Relaxed structures from a DFT study of Al(CH3CH(CH2)CH3)(Me-amd) adsorbed on Al/Rh-terminated RhAl(110)

They can include metastable forms and reference structures, such as a clean host or a free molecule. Learned potentials proposed many of the starting structures, and made any amorphous part.

A slab (Al57C8H18N2Rh56), relaxed in rev-vdW-DF2 with the first 56 atoms held:
141
Lattice="14.6469 0 0 -4.8823 12.0831 0 0 0 25" pbc="T T F"
Al 3.662 0 6
Al 10.985 0 6
Rh 1.221 0.863 6
Rh 8.544 0.863 6
Al 6.103 1.726 6
Al 13.426 1.726 6
Rh 3.662 2.589 6
Rh 10.985 2.589 6
Al 1.221 3.452 6
Al 8.544 3.452 6
Rh -1.221 4.315 6
Rh 6.103 4.315 6
Al 3.662 5.178 6
Al 10.985 5.178 6
Rh 1.221 6.042 6
Rh 8.544 6.042 6
Al -1.221 6.905 6
Al 6.103 6.905 6
Rh 3.662 7.768 6
Rh 10.985 7.768 6
Al 1.221 8.631 6
Al 8.544 8.631 6
Rh -1.221 9.494 6
Rh 6.103 9.494 6
Al -3.662 10.357 6
Al 3.662 10.357 6
Rh 1.221 11.22 6
Rh 8.544 11.22 6
Al 0 0 8.114
Al 7.323 0 8.114
Rh 4.882 0.863 8.114
Rh 12.206 0.863 8.114
Al 2.441 1.726 8.114
Al 9.765 1.726 8.114
Rh 0 2.589 8.114
Rh 7.323 2.589 8.114
Al 4.882 3.452 8.114
Al 12.206 3.452 8.114
Rh 2.441 4.315 8.114
Rh 9.765 4.315 8.114
Al 0 5.178 8.114
Al 7.323 5.178 8.114
Rh -2.441 6.042 8.114
Rh 4.882 6.042 8.114
Al 2.441 6.905 8.114
Al 9.765 6.905 8.114
Rh 0 7.768 8.114
Rh 7.323 7.768 8.114
Al -2.441 8.631 8.114
Al 4.882 8.631 8.114
Rh 2.441 9.494 8.114
Rh 9.765 9.494 8.114
Al 0 10.357 8.114
Al 7.323 10.357 8.114
Rh -2.441 11.22 8.114
Rh 4.882 11.22 8.114
Al 10.984 -0.001 10.245
Rh 1.225 0.868 10.192
Rh 8.541 0.868 10.19
Al 6.114 1.734 10.231
Al 13.427 1.725 10.239
Rh 3.662 2.577 10.178
Rh 10.985 2.59 10.185
Al 1.225 3.448 10.24
Rh -1.223 4.317 10.178
Rh 6.111 4.311 10.187
Al 3.661 5.174 10.232
Al 10.986 5.178 10.242
Rh 1.214 6.049 10.175
Rh 8.547 6.041 10.182
Al -1.221 6.906 10.242
Al 6.104 6.906 10.242
Rh 3.667 7.76 10.177
Rh 10.983 7.769 10.181
Al 1.224 8.632 10.239
Al 8.544 8.632 10.242
Rh -1.22 9.493 10.18
Rh 6.103 9.494 10.184
Al -3.662 10.362 10.244
Al 3.659 10.353 10.24
Rh 1.217 11.227 10.168
Rh 8.541 11.22 10.184
Al -1.24 12.08 10.234
Al 8.545 3.45 10.252
Rh 0.005 2.589 12.241
Rh 2.437 4.321 12.227
Rh -2.442 6.041 12.249
Rh 4.883 6.031 12.243
Rh 0 7.777 12.249
Rh 7.327 7.771 12.249
Rh 2.448 9.483 12.239
Rh -2.437 11.229 12.247
Rh 4.872 11.218 12.248
Rh 4.87 0.843 12.261
Rh 12.207 0.865 12.251
Rh 7.313 2.576 12.275
Rh 9.769 4.316 12.252
Rh 9.766 9.495 12.251
Al 0.006 0.008 12.392
Al 9.769 1.717 12.41
Al 4.851 3.43 12.368
Al 12.219 3.451 12.421
Al -0.003 5.184 12.401
Al 7.322 5.186 12.394
Al 2.441 6.903 12.413
Al 9.768 6.909 12.419
Al -2.438 8.633 12.396
Al 4.883 8.622 12.422
Al 0.026 10.364 12.401
Al 7.319 10.361 12.423
Al 2.414 12.059 12.422
Al 2.441 1.753 12.721
H 7.029 2.52 14.503
Al 4.476 0.915 14.655
N 2.637 1.777 14.91
H 2.604 3.875 14.908
H 5.152 3.951 15.342
H 1.073 3.147 15.421
C 2.213 0.61 15.527
H 0.106 0.952 15.49
C 2.168 3.044 15.488
H -2.796 9.939 15.472
N -1.731 11.778 15.478
C 6.812 2.545 15.618
H 6.721 4.732 15.626
H -1.027 9.819 15.608
C 6.1 3.864 15.902
C -1.903 10.405 15.92
H 6.53 0.424 16.004
C 5.918 1.347 15.955
H 8.809 3.34 15.999
C 0.857 0.459 16.128
H 8.709 1.561 16.051
C 8.176 2.491 16.306
H -4.293 11.486 16.254
H 2.486 3.141 16.54
H 5.488 1.48 16.967
H 5.859 3.946 16.976
H -1.983 10.351 17.017
H 0.821 0.946 17.117
H 8.06 2.526 17.402

A slab (Al57C8H18N2Rh56), relaxed in rev-vdW-DF2 with the first 56 atoms held:
141
Lattice="14.6469 0 0 -4.8823 12.0831 0 0 0 25" pbc="T T F"
Al 3.662 0 6
Al 10.985 0 6
Rh 1.221 0.863 6
Rh 8.544 0.863 6
Al 6.103 1.726 6
Al 13.426 1.726 6
Rh 3.662 2.589 6
Rh 10.985 2.589 6
Al 1.221 3.452 6
Al 8.544 3.452 6
Rh -1.221 4.315 6
Rh 6.103 4.315 6
Al 3.662 5.178 6
Al 10.985 5.178 6
Rh 1.221 6.042 6
Rh 8.544 6.042 6
Al -1.221 6.905 6
Al 6.103 6.905 6
Rh 3.662 7.768 6
Rh 10.985 7.768 6
Al 1.221 8.631 6
Al 8.544 8.631 6
Rh -1.221 9.494 6
Rh 6.103 9.494 6
Al -3.662 10.357 6
Al 3.662 10.357 6
Rh 1.221 11.22 6
Rh 8.544 11.22 6
Al 0 0 8.114
Al 7.323 0 8.114
Rh 4.882 0.863 8.114
Rh 12.206 0.863 8.114
Al 2.441 1.726 8.114
Al 9.765 1.726 8.114
Rh 0 2.589 8.114
Rh 7.323 2.589 8.114
Al 4.882 3.452 8.114
Al 12.206 3.452 8.114
Rh 2.441 4.315 8.114
Rh 9.765 4.315 8.114
Al 0 5.178 8.114
Al 7.323 5.178 8.114
Rh -2.441 6.042 8.114
Rh 4.882 6.042 8.114
Al 2.441 6.905 8.114
Al 9.765 6.905 8.114
Rh 0 7.768 8.114
Rh 7.323 7.768 8.114
Al -2.441 8.631 8.114
Al 4.882 8.631 8.114
Rh 2.441 9.494 8.114
Rh 9.765 9.494 8.114
Al 0 10.357 8.114
Al 7.323 10.357 8.114
Rh -2.441 11.22 8.114
Rh 4.882 11.22 8.114
Al 10.981 0.004 10.24
Rh 1.221 0.863 10.185
Rh 8.544 0.875 10.178
Al 6.092 1.718 10.231
Al 13.426 1.727 10.238
Rh 3.664 2.585 10.19
Rh 10.98 2.585 10.192
Al 1.222 3.453 10.245
Al 8.563 3.455 10.234
Rh -1.218 4.316 10.184
Rh 6.106 4.309 10.168
Al 3.665 5.182 10.239
Al 10.986 5.173 10.244
Rh 1.221 6.042 10.184
Rh 8.543 6.042 10.18
Al -1.221 6.903 10.242
Al 6.099 6.904 10.239
Rh 3.656 7.776 10.176
Rh 10.987 7.766 10.181
Al 1.22 8.63 10.242
Al 8.545 8.629 10.242
Rh -1.223 9.495 10.182
Rh 6.11 9.486 10.174
Al -3.663 10.357 10.242
Al 3.662 10.361 10.231
Rh 1.212 11.225 10.187
Rh 8.547 11.218 10.178
Al 3.661 0.003 10.252
Rh 12.203 0.863 12.24
Rh 2.452 4.318 12.248
Rh 9.76 4.306 12.249
Rh 4.875 6.053 12.239
Rh -0.003 7.764 12.249
Rh 7.324 7.759 12.249
Rh 2.441 9.505 12.243
Rh 9.766 9.494 12.249
Rh 4.886 11.213 12.227
Rh 4.894 0.878 12.275
Rh -0.001 2.587 12.251
Rh 7.339 2.611 12.261
Rh -2.442 6.041 12.251
Rh -2.444 11.22 12.252
Al 7.353 0.024 12.37
Al 14.636 0.001 12.421
Al 2.437 1.736 12.411
Al 12.201 3.445 12.391
Al 4.91 3.477 12.42
Al 0.006 5.175 12.423
Al 7.297 5.172 12.402
Al 2.441 6.914 12.422
Al 9.761 6.903 12.396
Al -2.444 8.627 12.419
Al 4.883 8.632 12.413
Al 0.002 10.351 12.397
Al 7.327 10.351 12.401
Al 9.768 1.696 12.713
H 5.184 0.996 14.52
Al 7.76 2.567 14.651
N 9.58 1.667 14.905
H 4.688 11.652 14.895
H 11.117 0.265 15.409
H 2.156 11.63 15.368
C 10.023 0.388 15.478
H 12.13 2.445 15.476
C 10.03 2.823 15.521
N 9.114 3.761 15.467
H 10.218 5.577 15.454
C 5.402 0.982 15.634
H 8.454 5.734 15.607
H 0.576 10.877 15.666
C 9.319 5.13 15.909
C 1.212 11.737 15.931
H 3.393 0.223 16.03
C 6.315 2.169 15.958
H 5.717 3.101 16.003
H 3.522 2.001 16.059
C 11.389 2.941 16.123
C 4.04 1.066 16.324
H 11.676 3.99 16.265
H 9.705 0.294 16.53
H 6.747 2.037 16.969
H 9.411 5.18 17.006
H 1.455 11.663 17.004
H 11.417 2.438 17.104
H 4.159 1.044 17.421

A slab (Al57C8H18N2Rh56), relaxed in rev-vdW-DF2 with the first 56 atoms held:
141
Lattice="14.6469 0 0 -4.8823 12.0831 0 0 0 25" pbc="T T F"
Al 3.662 0 6
Al 10.985 0 6
Rh 1.221 0.863 6
Rh 8.544 0.863 6
Al 6.103 1.726 6
Al 13.426 1.726 6
Rh 3.662 2.589 6
Rh 10.985 2.589 6
Al 1.221 3.452 6
Al 8.544 3.452 6
Rh -1.221 4.315 6
Rh 6.103 4.315 6
Al 3.662 5.178 6
Al 10.985 5.178 6
Rh 1.221 6.042 6
Rh 8.544 6.042 6
Al -1.221 6.905 6
Al 6.103 6.905 6
Rh 3.662 7.768 6
Rh 10.985 7.768 6
Al 1.221 8.631 6
Al 8.544 8.631 6
Rh -1.221 9.494 6
Rh 6.103 9.494 6
Al -3.662 10.357 6
Al 3.662 10.357 6
Rh 1.221 11.22 6
Rh 8.544 11.22 6
Al 0 0 8.114
Al 7.323 0 8.114
Rh 4.882 0.863 8.114
Rh 12.206 0.863 8.114
Al 2.441 1.726 8.114
Al 9.765 1.726 8.114
Rh 0 2.589 8.114
Rh 7.323 2.589 8.114
Al 4.882 3.452 8.114
Al 12.206 3.452 8.114
Rh 2.441 4.315 8.114
Rh 9.765 4.315 8.114
Al 0 5.178 8.114
Al 7.323 5.178 8.114
Rh -2.441 6.042 8.114
Rh 4.882 6.042 8.114
Al 2.441 6.905 8.114
Al 9.765 6.905 8.114
Rh 0 7.768 8.114
Rh 7.323 7.768 8.114
Al -2.441 8.631 8.114
Al 4.882 8.631 8.114
Rh 2.441 9.494 8.114
Rh 9.765 9.494 8.114
Al 0 10.357 8.114
Al 7.323 10.357 8.114
Rh -2.441 11.22 8.114
Rh 4.882 11.22 8.114
Al 3.661 0.002 10.248
Al 10.98 0.003 10.239
Rh 1.22 0.863 10.181
Rh 8.542 0.876 10.183
Al 6.096 1.72 10.238
Al 13.427 1.727 10.234
Rh 3.666 2.585 10.189
Rh 10.977 2.585 10.195
Al 1.222 3.455 10.243
Al 8.559 3.453 10.243
Rh -1.218 4.317 10.182
Rh 6.108 4.306 10.17
Al 3.664 5.183 10.239
Al 10.984 5.173 10.245
Rh 1.221 6.042 10.184
Rh 8.543 6.04 10.182
Al -1.22 6.904 10.24
Al 6.099 6.904 10.239
Rh 3.656 7.776 10.176
Rh 10.987 7.766 10.18
Al 1.22 8.631 10.243
Al 8.545 8.629 10.241
Rh -1.223 9.495 10.181
Rh 6.11 9.486 10.174
Al -3.663 10.356 10.239
Al 3.661 10.361 10.232
Rh 1.213 11.226 10.19
Rh 8.547 11.217 10.176
Rh 12.21 0.862 12.233
Rh -0.002 2.588 12.249
Rh 2.453 4.317 12.246
Rh -2.44 6.043 12.249
Rh 4.874 6.054 12.238
Rh -0.003 7.763 12.249
Rh 7.325 7.759 12.249
Rh 2.441 9.505 12.245
Rh 9.767 9.495 12.248
Rh -2.446 11.219 12.246
Rh 4.885 11.209 12.225
Rh 4.888 0.872 12.27
Rh 7.34 2.612 12.289
Rh 9.758 4.307 12.256
Al 7.354 0.024 12.384
Al 14.637 -0.001 12.421
Al 2.426 1.736 12.393
Al 12.206 3.448 12.376
Al 4.912 3.482 12.413
Al 0.008 5.175 12.424
Al 7.294 5.174 12.405
Al 2.44 6.914 12.424
Al 9.762 6.907 12.39
Al -2.444 8.628 12.42
Al 4.882 8.631 12.415
Al 0.002 10.345 12.4
Al 7.328 10.35 12.398
Al 9.775 1.69 12.696
H 4.947 1.07 14.527
Al 7.857 2.621 14.673
N 9.689 1.701 14.863
H 4.75 11.687 14.922
H 11.223 0.279 15.319
N 9.295 3.83 15.346
H 2.109 11.797 15.35
C 10.138 0.429 15.449
H 12.267 2.434 15.415
C 10.177 2.863 15.437
H 10.452 5.615 15.396
H 8.689 5.821 15.484
C 4.622 1.185 15.591
H 4.076 2.14 15.656
H 3.919 0.364 15.799
C 9.524 5.187 15.811
C 11.531 2.951 16.053
H 11.843 3.992 16.194
C 6.763 2.359 16.321
C 1.705 11.909 16.373
H 9.882 0.374 16.52
C 5.834 1.149 16.518
H 6.184 3.294 16.454
H 1.048 11.045 16.557
H 9.575 5.222 16.912
H 11.538 2.449 17.035
H 7.521 2.368 17.131
H 2.552 11.849 17.075
H 5.439 1.188 17.555

A slab (Al57C8H18N2Rh56), relaxed in rev-vdW-DF2 with the first 56 atoms held:
141
Lattice="14.6469 0 0 -4.8823 12.0831 0 0 0 25" pbc="T T F"
Al 3.662 0 6
Al 10.985 0 6
Rh 1.221 0.863 6
Rh 8.544 0.863 6
Al 6.103 1.726 6
Al 13.426 1.726 6
Rh 3.662 2.589 6
Rh 10.985 2.589 6
Al 1.221 3.452 6
Al 8.544 3.452 6
Rh -1.221 4.315 6
Rh 6.103 4.315 6
Al 3.662 5.178 6
Al 10.985 5.178 6
Rh 1.221 6.042 6
Rh 8.544 6.042 6
Al -1.221 6.905 6
Al 6.103 6.905 6
Rh 3.662 7.768 6
Rh 10.985 7.768 6
Al 1.221 8.631 6
Al 8.544 8.631 6
Rh -1.221 9.494 6
Rh 6.103 9.494 6
Al -3.662 10.357 6
Al 3.662 10.357 6
Rh 1.221 11.22 6
Rh 8.544 11.22 6
Al 0 0 8.114
Al 7.323 0 8.114
Rh 4.882 0.863 8.114
Rh 12.206 0.863 8.114
Al 2.441 1.726 8.114
Al 9.765 1.726 8.114
Rh 0 2.589 8.114
Rh 7.323 2.589 8.114
Al 4.882 3.452 8.114
Al 12.206 3.452 8.114
Rh 2.441 4.315 8.114
Rh 9.765 4.315 8.114
Al 0 5.178 8.114
Al 7.323 5.178 8.114
Rh -2.441 6.042 8.114
Rh 4.882 6.042 8.114
Al 2.441 6.905 8.114
Al 9.765 6.905 8.114
Rh 0 7.768 8.114
Rh 7.323 7.768 8.114
Al -2.441 8.631 8.114
Al 4.882 8.631 8.114
Rh 2.441 9.494 8.114
Rh 9.765 9.494 8.114
Al 0 10.357 8.114
Al 7.323 10.357 8.114
Rh -2.441 11.22 8.114
Rh 4.882 11.22 8.114
Al 3.66 0 10.242
Al 10.987 0.005 10.235
Rh 1.223 0.861 10.178
Rh 8.541 0.863 10.183
Al 6.101 1.727 10.246
Al 13.42 1.73 10.24
Rh 3.662 2.589 10.185
Rh 10.984 2.603 10.182
Al 8.531 3.442 10.224
Al 1.219 3.452 10.238
Rh -1.225 4.311 10.19
Rh 6.101 4.315 10.183
Al 3.663 5.18 10.243
Al 11.002 5.18 10.235
Rh 1.224 6.043 10.183
Rh 8.547 6.036 10.172
Al -1.22 6.901 10.24
Al 6.106 6.908 10.24
Rh 3.662 7.769 10.184
Rh 10.986 7.77 10.18
Al 1.221 8.631 10.242
Al 8.541 8.63 10.24
Rh -1.22 9.492 10.183
Rh 6.098 9.501 10.18
Al -3.661 10.355 10.242
Al 3.662 10.358 10.244
Rh 1.218 11.22 10.183
Rh 8.551 11.212 10.174
Rh 12.209 0.863 12.229
Rh -0.012 2.588 12.239
Rh 7.33 2.595 12.25
Rh 2.442 4.315 12.247
Rh 4.891 6.044 12.246
Rh 12.201 6.032 12.243
Rh -0.001 7.764 12.247
Rh 7.322 7.773 12.243
Rh 2.441 9.494 12.249
Rh 9.764 9.486 12.249
Rh -2.442 11.219 12.248
Rh 4.885 11.234 12.249
Rh 4.879 0.864 12.25
Rh 9.757 4.331 12.263
Al 7.328 0.004 12.406
Al 2.428 1.727 12.417
Al 9.79 1.753 12.39
Al 4.884 3.458 12.419
Al -0.004 5.168 12.381
Al 7.341 5.185 12.416
Al 2.447 6.903 12.419
Al 9.755 6.898 12.404
Al -2.446 8.624 12.415
Al 4.885 8.641 12.422
Al -0.003 10.354 12.414
Al 7.324 10.364 12.418
Al 9.762 12.08 12.405
Al 12.19 3.426 12.725
Al 10.125 4.238 14.668
N 12.007 3.54 14.911
H 7.979 6.466 14.932
H -1.294 5.128 15.11
H -0.531 3.534 15.309
H 9.621 0.353 15.397
N 10.182 2.405 15.438
C 11.495 2.384 15.479
C -1.441 4.121 15.528
H 13.322 1.278 15.566
H 8.299 1.527 15.598
H 7.301 4.141 15.557
H 11.857 0.325 15.949
C 9.339 1.306 15.876
H 10.33 6.449 15.883
C 9.631 5.6 16.023
C 8.183 6.107 15.967
C 12.342 1.304 16.061
H 6.148 5.331 16.196
C 7.191 4.982 16.266
H -1.563 4.213 16.62
H 8.633 8.132 16.638
H 6.917 7.68 16.807
C 7.95 7.306 16.891
H 9.391 1.185 16.97
H 9.839 5.194 17.033
H 12.499 1.485 17.138
H 7.351 4.585 17.283
H 8.129 7.027 17.942
